Relaxed structures from a DFT study of a 5-layer stack of MoS2 in AbA BcB CbC BaB AbA stacking; sites lettered from the bottom, anions in capitals

They can include metastable forms, forms that only their symmetry keeps from distorting, and reference structures, such as a clean host or a free molecule. Many lattices were held, and may come from another functional.

A free-standing sheet (5 Mo and 10 S atoms), relaxed in r2SCAN+rVV10:
15
Lattice="2.7463 -1.5856 0 2.7463 1.5856 0 0 0 43" pbc="T T F"
S 0 0 7.504
Mo 1.831 0 9.062
S 0 0 10.621
S 1.831 0 13.719
Mo 3.662 0 15.277
S 1.831 0 16.836
S 3.662 0 19.945
Mo 1.831 0 21.504
S 3.662 0 23.063
S 1.831 0 26.153
Mo 0 0 27.71
S 1.831 0 29.27
S 0 0 32.386
Mo 1.831 0 33.945
S 0 0 35.504

A free-standing sheet (5 Mo and 10 S atoms), relaxed in rev-vdW-DF2:
15
Lattice="2.7394 -1.5816 0 2.7394 1.5816 0 0 0 43" pbc="T T F"
S 0 0 7.587
Mo 1.826 0 9.158
S 0 0 10.731
S 1.826 0 13.747
Mo 3.653 0 15.319
S 1.826 0 16.892
S 3.653 0 19.932
Mo 1.826 0 21.505
S 3.653 0 23.077
S 1.826 0 26.094
Mo 0 0 27.665
S 1.826 0 29.238
S 0 0 32.279
Mo 1.826 0 33.852
S 0 0 35.423

A free-standing sheet (5 Mo and 10 S atoms), relaxed in optB86b-vdW:
15
Lattice="2.7376 -1.5805 0 2.7376 1.5805 0 0 0 43" pbc="T T F"
S 0 0 7.545
Mo 1.825 0 9.116
S 0 0 10.689
S 1.825 0 13.727
Mo 3.65 0 15.299
S 1.825 0 16.873
S 3.65 0 19.931
Mo 1.825 0 21.504
S 3.65 0 23.077
S 1.825 0 26.115
Mo 0 0 27.687
S 1.825 0 29.26
S 0 0 32.319
Mo 1.825 0 33.892
S 0 0 35.464

A free-standing sheet (5 Mo and 10 S atoms), relaxed in LDA:
15
Lattice="2.7023 -1.5602 0 2.7023 1.5602 0 0 0 43" pbc="T T F"
S 0 0 7.893
Mo 1.802 0 9.449
S 0 0 11.008
S 1.802 0 13.902
Mo 3.603 0 15.459
S 1.802 0 17.019
S 3.603 0 19.947
Mo 1.802 0 21.506
S 3.603 0 23.064
S 1.802 0 25.963
Mo 0 0 27.52
S 1.802 0 29.08
S 0 0 32.005
Mo 1.802 0 33.564
S 0 0 35.12
